Relaxed structures from a DFT study of the etch step *AlCl2 + *Cl → AlCl3(g) (the Al is an adatom, and takes Cl from the terrace) on NiAl(110) with 4.3 Cl per nm² on its terrace

They can include metastable forms and reference structures, such as a clean host or a free molecule. Learned potentials proposed many of the starting structures, and made any amorphous part.

A slab (Al33Cl6Ni32), relaxed in r2SCAN+rVV10 with the first 32 atoms held:
71
Lattice="11.4299 0 0 -5.7149 8.0822 0 0 0 22.5" pbc="T T F"
Al 1.429 0 6
Al 4.286 0 6
Al 7.144 0 6
Al 10.001 0 6
Ni 0 2.021 6
Ni 2.857 2.021 6
Ni 5.715 2.021 6
Ni 8.572 2.021 6
Al -1.429 4.041 6
Al 1.429 4.041 6
Al 4.286 4.041 6
Al 7.144 4.041 6
Ni -2.857 6.062 6
Ni 0 6.062 6
Ni 2.857 6.062 6
Ni 5.715 6.062 6
Ni 0 0 8.021
Ni 2.857 0 8.021
Ni 5.715 0 8.021
Ni 8.572 0 8.021
Al -1.429 2.021 8.021
Al 1.429 2.021 8.021
Al 4.286 2.021 8.021
Al 7.144 2.021 8.021
Ni -2.857 4.041 8.021
Ni 0 4.041 8.021
Ni 2.858 4.041 8.021
Ni 5.715 4.041 8.021
Al -4.286 6.062 8.021
Al -1.429 6.062 8.021
Al 1.429 6.062 8.021
Al 4.286 6.062 8.021
Al 10.021 0.001 10.028
Al -1.422 4.032 10.037
Al 1.422 4.023 10.027
Al 4.278 4.024 9.957
Al 7.133 4.011 10.003
Ni 2.857 6.037 10.016
Ni 5.733 6.048 10.017
Al -4.289 8.073 10.002
Al 1.433 8.069 9.984
Ni 0.013 2.02 10.065
Ni 2.874 2.004 10.066
Ni 5.681 2.002 10.071
Ni 8.572 2.004 10.088
Ni -2.881 6.045 10.095
Ni 0.014 6.05 10.104
Al -1.436 8.061 10.064
Ni 5.792 0.002 11.936
Ni 2.96 4.018 11.943
Ni 5.598 4.029 11.917
Ni 8.525 4.036 11.896
Ni 2.866 8.051 11.884
Ni 0.037 0.031 11.975
Ni 2.776 0.003 11.967
Ni 0.004 4.006 12.005
Al 4.3 6.097 11.998
Al 10.002 1.96 12.133
Al 1.457 2.112 12.082
Al 7.101 2.078 12.085
Al 1.511 5.931 12.084
Al 7.079 5.918 12.118
Al -1.446 6.106 12.094
Al 4.284 1.907 12.213
Cl -4.247 7.455 13.848
Cl 1.446 7.5 13.778
Cl 8.502 2.595 13.962
Al 4.288 4.068 13.952
Cl -0.761 5.064 13.991
Cl 4.357 2.039 14.824
Cl 4.274 5.521 15.485

A slab (Al33Cl6Ni32), relaxed in r2SCAN+rVV10 with the first 32 atoms held:
71
Lattice="11.4299 0 0 -5.7149 8.0822 0 0 0 22.5" pbc="T T F"
Al 1.429 0 6
Al 4.286 0 6
Al 7.144 0 6
Al 10.001 0 6
Ni 0 2.021 6
Ni 2.857 2.021 6
Ni 5.715 2.021 6
Ni 8.572 2.021 6
Al -1.429 4.041 6
Al 1.429 4.041 6
Al 4.286 4.041 6
Al 7.144 4.041 6
Ni -2.857 6.062 6
Ni 0 6.062 6
Ni 2.857 6.062 6
Ni 5.715 6.062 6
Ni 0 0 8.021
Ni 2.857 0 8.021
Ni 5.715 0 8.021
Ni 8.572 0 8.021
Al -1.429 2.021 8.021
Al 1.429 2.021 8.021
Al 4.286 2.021 8.021
Al 7.144 2.021 8.021
Ni -2.857 4.041 8.021
Ni 0 4.041 8.021
Ni 2.858 4.041 8.021
Ni 5.715 4.041 8.021
Al -4.286 6.062 8.021
Al -1.429 6.062 8.021
Al 1.429 6.062 8.021
Al 4.286 6.062 8.021
Al 1.426 0.029 10.004
Al 10.02 0.027 10.023
Al 4.294 4.043 9.959
Al 7.134 4.045 9.998
Al -1.437 4.055 10.037
Al 1.423 4.056 10.03
Ni 2.872 6.052 10.03
Ni 5.722 6.08 9.989
Al 1.433 8.073 9.983
Al 4.278 0.005 10.069
Ni 2.862 2.038 10.096
Ni 5.697 2.017 10.054
Ni 8.555 2.024 10.071
Ni 0.028 2.057 10.1
Ni -2.866 6.081 10.067
Ni -0.005 6.068 10.121
Ni 5.796 0.029 11.937
Ni 8.581 0.002 11.879
Ni 2.981 4.059 11.941
Ni 5.623 4.075 11.916
Ni 8.499 4.09 11.908
Ni 0.023 0.021 11.963
Ni -0.017 4.055 11.99
Al 4.328 6.138 12.03
Ni -2.942 8.064 11.976
Al 9.978 2.009 12.087
Al 7.106 2.11 12.076
Al 1.514 5.962 12.088
Al 7.078 6 12.057
Al -1.474 6.147 12.15
Al 4.317 1.95 12.172
Al 1.46 2.188 12.15
Cl 1.406 0.613 13.848
Cl 1.457 7.535 13.779
Cl 8.531 2.616 13.946
Al 4.29 4.086 13.953
Cl -0.711 5.062 14.007
Cl 4.456 2.054 14.791
Cl 4.243 5.515 15.51

A slab (Al33Cl6Ni32), relaxed in r2SCAN+rVV10 with the first 32 atoms held:
71
Lattice="11.4299 0 0 -5.7149 8.0822 0 0 0 22.5" pbc="T T F"
Al 1.429 0 6
Al 4.286 0 6
Al 7.144 0 6
Al 10.001 0 6
Ni 0 2.021 6
Ni 2.857 2.021 6
Ni 5.715 2.021 6
Ni 8.572 2.021 6
Al -1.429 4.041 6
Al 1.429 4.041 6
Al 4.286 4.041 6
Al 7.144 4.041 6
Ni -2.857 6.062 6
Ni 0 6.062 6
Ni 2.857 6.062 6
Ni 5.715 6.062 6
Ni 0 0 8.021
Ni 2.857 0 8.021
Ni 5.715 0 8.021
Ni 8.572 0 8.021
Al -1.429 2.021 8.021
Al 1.429 2.021 8.021
Al 4.286 2.021 8.021
Al 7.144 2.021 8.021
Ni -2.857 4.041 8.021
Ni 0 4.041 8.021
Ni 2.858 4.041 8.021
Ni 5.715 4.041 8.021
Al -4.286 6.062 8.021
Al -1.429 6.062 8.021
Al 1.429 6.062 8.021
Al 4.286 6.062 8.021
Al 7.147 0.011 10.032
Al 9.997 0.003 10.045
Ni 0.019 2.011 10.039
Ni 2.885 2.008 10.032
Al -1.423 4.025 10
Al 1.45 4.046 10
Al 4.278 4.043 9.982
Al 7.134 4.019 10.043
Ni 2.863 6.075 10.03
Al -4.293 8.067 9.975
Al -1.443 8.061 10.02
Ni 5.69 2.014 10.108
Ni 8.556 2.029 10.126
Ni -2.893 6.04 10.088
Ni 0.014 6.05 10.064
Ni 5.726 6.052 10.058
Ni 0.058 0.022 11.948
Ni 2.764 0.029 11.903
Ni 5.691 0.009 11.901
Ni 0.055 4.036 11.886
Al 1.484 2.115 12.02
Ni -2.824 4.056 11.952
Ni 2.927 4.068 11.964
Ni 5.588 4.051 11.97
Al -1.432 6.076 12.03
Ni 2.842 8.071 12
Al -1.373 1.943 12.068
Al 7.101 5.906 12.147
Al 1.46 6.004 12.11
Al 4.267 6.127 12.056
Al 4.252 1.956 12.194
Al 7.077 2.111 12.178
Cl -1.4 3.475 13.792
Cl -4.179 7.484 13.83
Cl -0.285 6.792 13.925
Cl 7.867 0.977 14.005
Al 4.272 4.07 13.983
Cl 4.235 2.018 14.794
Cl 4.263 5.497 15.539

A slab (Al32Cl3Ni32), relaxed in r2SCAN+rVV10 with the first 32 atoms held:
67
Lattice="11.4299 0 0 -5.7149 8.0822 0 0 0 22.5" pbc="T T F"
Al 1.429 0 6
Al 4.286 0 6
Al 7.144 0 6
Al 10.001 0 6
Ni 0 2.021 6
Ni 2.857 2.021 6
Ni 5.715 2.021 6
Ni 8.572 2.021 6
Al -1.429 4.041 6
Al 1.429 4.041 6
Al 4.286 4.041 6
Al 7.144 4.041 6
Ni -2.857 6.062 6
Ni 0 6.062 6
Ni 2.857 6.062 6
Ni 5.715 6.062 6
Ni 0 0 8.021
Ni 2.857 0 8.021
Ni 5.715 0 8.021
Ni 8.572 0 8.021
Al -1.429 2.021 8.021
Al 1.429 2.021 8.021
Al 4.286 2.021 8.021
Al 7.144 2.021 8.021
Ni -2.857 4.041 8.021
Ni 0 4.041 8.021
Ni 2.858 4.041 8.021
Ni 5.715 4.041 8.021
Al -4.286 6.062 8.021
Al -1.429 6.062 8.021
Al 1.429 6.062 8.021
Al 4.286 6.062 8.021
Ni 2.864 1.975 10.005
Ni 5.702 1.988 10.024
Ni 8.59 2.005 10.047
Al -1.429 4.016 10.014
Al 1.438 4.026 10.016
Al 4.284 4.017 10.007
Al 7.144 3.999 10.04
Ni 2.873 6.045 9.985
Ni 5.726 6.042 10.048
Al 4.293 8.049 10.029
Al -4.298 8.054 9.996
Al 1.414 8.061 10.039
Ni -0.015 1.997 10.056
Ni -2.879 6.038 10.098
Ni -0.001 6.032 10.076
Al -1.424 8.053 10.064
Ni 2.768 0.051 11.926
Ni 0.027 4.028 11.923
Ni 2.891 4.021 11.928
Ni 5.667 3.992 11.931
Ni 2.855 8.033 11.921
Al 1.459 2.083 12.022
Ni 8.585 4.018 11.967
Ni 0.042 8.081 12.019
Ni 5.714 8.06 11.953
Al 9.989 1.881 12.128
Al 4.276 2.015 12.105
Al 7.122 1.991 12.094
Al 7.105 5.903 12.13
Al 1.495 6.005 12.08
Al 4.259 6.022 12.12
Al -1.427 6.063 12.074
Cl -1.434 3.415 13.847
Cl -4.197 7.459 13.835
Cl -0.627 6.922 14.027

A slab (Al33Cl6Ni32), relaxed in r2SCAN+rVV10 with the first 32 atoms held:
71
Lattice="11.4299 0 0 -5.7149 8.0822 0 0 0 22.5" pbc="T T F"
Al 1.429 0 6
Al 4.286 0 6
Al 7.144 0 6
Al 10.001 0 6
Ni 0 2.021 6
Ni 2.857 2.021 6
Ni 5.715 2.021 6
Ni 8.572 2.021 6
Al -1.429 4.041 6
Al 1.429 4.041 6
Al 4.286 4.041 6
Al 7.144 4.041 6
Ni -2.857 6.062 6
Ni 0 6.062 6
Ni 2.857 6.062 6
Ni 5.715 6.062 6
Ni 0 0 8.021
Ni 2.857 0 8.021
Ni 5.715 0 8.021
Ni 8.572 0 8.021
Al -1.429 2.021 8.021
Al 1.429 2.021 8.021
Al 4.286 2.021 8.021
Al 7.144 2.021 8.021
Ni -2.857 4.041 8.021
Ni 0 4.041 8.021
Ni 2.858 4.041 8.021
Ni 5.715 4.041 8.021
Al -4.286 6.062 8.021
Al -1.429 6.062 8.021
Al 1.429 6.062 8.021
Al 4.286 6.062 8.021
Al 4.285 0.007 10.045
Ni -0.02 2.016 10.037
Ni 8.585 2.008 10.019
Al -1.437 4.043 10.004
Al 1.411 4.02 10.006
Al 4.29 4.02 9.99
Al 7.158 4.02 10.009
Al -4.299 8.077 10.007
Al 1.445 8.066 10.005
Ni 2.871 2.012 10.061
Ni 5.709 1.994 10.06
Ni 2.878 6.036 10.068
Ni -2.883 6.059 10.067
Ni 0.019 6.054 10.073
Ni 5.699 6.055 10.063
Al 4.285 8.061 10.061
Ni 2.816 0.038 11.949
Ni 5.764 0.028 11.946
Ni 2.896 3.998 11.922
Ni 5.693 4.01 11.879
Ni 0.026 0.004 11.977
Al 1.425 2.093 12.048
Al 7.164 2.085 12.049
Ni -0.055 3.994 11.955
Ni 8.587 4.005 11.965
Al -1.433 6.163 12.005
Ni 2.835 8.066 11.973
Al 9.99 1.92 12.075
Al 1.471 5.921 12.058
Al 7.111 5.938 12.067
Al 4.288 6.021 12.23
Al 4.293 1.99 12.275
Cl -1.402 4.771 13.811
Cl -4.163 7.433 13.824
Cl 1.304 7.4 13.823
Al 3.175 3.972 14.225
Cl 4.449 2.17 14.72
Cl 4.387 5.801 14.709
Cl 1.601 3.896 15.642

A slab (Al33Cl6Ni32), relaxed in r2SCAN+rVV10 with the first 32 atoms held:
71
Lattice="11.4299 0 0 -5.7149 8.0822 0 0 0 22.5" pbc="T T F"
Al 1.429 0 6
Al 4.286 0 6
Al 7.144 0 6
Al 10.001 0 6
Ni 0 2.021 6
Ni 2.857 2.021 6
Ni 5.715 2.021 6
Ni 8.572 2.021 6
Al -1.429 4.041 6
Al 1.429 4.041 6
Al 4.286 4.041 6
Al 7.144 4.041 6
Ni -2.857 6.062 6
Ni 0 6.062 6
Ni 2.857 6.062 6
Ni 5.715 6.062 6
Ni 0 0 8.021
Ni 2.857 0 8.021
Ni 5.715 0 8.021
Ni 8.572 0 8.021
Al -1.429 2.021 8.021
Al 1.429 2.021 8.021
Al 4.286 2.021 8.021
Al 7.144 2.021 8.021
Ni -2.857 4.041 8.021
Ni 0 4.041 8.021
Ni 2.858 4.041 8.021
Ni 5.715 4.041 8.021
Al -4.286 6.062 8.021
Al -1.429 6.062 8.021
Al 1.429 6.062 8.021
Al 4.286 6.062 8.021
Al 1.44 0.016 10.005
Ni 5.696 1.997 10.033
Ni 8.569 1.993 10.035
Al -1.447 4.024 10.001
Al 1.413 4.032 10.017
Al 4.305 4.043 9.99
Al 7.159 4.033 9.997
Ni -2.867 6.062 9.999
Al 1.421 8.052 10.001
Ni -0.007 2.016 10.102
Ni 2.886 2.034 10.079
Ni 0.002 6.037 10.075
Ni 2.864 6.04 10.097
Ni 5.716 6.074 10.054
Al -1.434 8.08 10.051
Al 4.282 8.054 10.058
Ni 2.929 4.037 11.928
Ni 5.726 4.033 11.877
Ni 5.734 0.019 11.953
Al 7.125 2.078 12.008
Ni 8.563 4.045 11.953
Ni -0.084 4.058 11.956
Al 7.165 5.976 12.046
Al -1.471 6.124 12.031
Ni -5.661 8.037 11.951
Ni -2.879 8.071 11.97
Ni 2.796 8.068 11.963
Al 9.955 1.886 12.07
Al 1.475 2.141 12.068
Al 1.433 5.914 12.119
Al 4.327 6.053 12.241
Al 4.326 2.018 12.253
Cl 1.33 0.655 13.826
Cl -1.318 3.325 13.84
Cl 1.407 7.475 13.832
Al 3.252 4.045 14.23
Cl 4.487 2.221 14.715
Cl 4.515 5.864 14.692
Cl 1.713 4.077 15.683

A slab (Al33Cl6Ni32), relaxed in r2SCAN+rVV10 with the first 32 atoms held:
71
Lattice="11.4299 0 0 -5.7149 8.0822 0 0 0 22.5" pbc="T T F"
Al 1.429 0 6
Al 4.286 0 6
Al 7.144 0 6
Al 10.001 0 6
Ni 0 2.021 6
Ni 2.857 2.021 6
Ni 5.715 2.021 6
Ni 8.572 2.021 6
Al -1.429 4.041 6
Al 1.429 4.041 6
Al 4.286 4.041 6
Al 7.144 4.041 6
Ni -2.857 6.062 6
Ni 0 6.062 6
Ni 2.857 6.062 6
Ni 5.715 6.062 6
Ni 0 0 8.021
Ni 2.857 0 8.021
Ni 5.715 0 8.021
Ni 8.572 0 8.021
Al -1.429 2.021 8.021
Al 1.429 2.021 8.021
Al 4.286 2.021 8.021
Al 7.144 2.021 8.021
Ni -2.857 4.041 8.021
Ni 0 4.041 8.021
Ni 2.858 4.041 8.021
Ni 5.715 4.041 8.021
Al -4.286 6.062 8.021
Al -1.429 6.062 8.021
Al 1.429 6.062 8.021
Al 4.286 6.062 8.021
Al 4.284 0.008 10.004
Ni 5.696 2.015 10.032
Ni 8.578 2.001 10.037
Al -1.44 4.023 9.997
Al 1.417 4.031 10.018
Al 4.299 4.043 9.989
Al 7.16 4.035 10.006
Ni -2.864 6.06 10.001
Al 1.424 8.073 10.047
Al 4.283 8.055 10.011
Ni 0.015 2.005 10.094
Ni 2.858 2.028 10.087
Ni 2.845 6.046 10.095
Ni 0.025 6.055 10.057
Ni 5.71 6.063 10.051
Al -4.277 8.079 10.057
Ni 2.865 4.038 11.924
Ni 5.761 4.037 11.902
Ni -0.01 4.057 11.907
Ni -0.003 0.014 11.953
Ni 8.558 0.007 11.957
Al 7.127 2.009 12.049
Al 9.979 1.994 12.028
Ni 8.532 4.069 11.955
Al -1.451 6.04 11.96
Ni -0.016 8.036 11.955
Ni -2.831 8.05 11.965
Al 4.303 2.125 12.104
Al 4.296 5.952 12.111
Al -4.272 6.056 12.094
Al 1.447 2.014 12.227
Al 1.412 6.036 12.257
Cl 4.356 0.561 13.823
Cl -1.525 3.388 13.834
Cl 4.303 7.525 13.826
Al 2.621 4.031 14.227
Cl 1.439 2.168 14.693
Cl 1.284 5.795 14.707
Cl 4.193 4.093 15.643
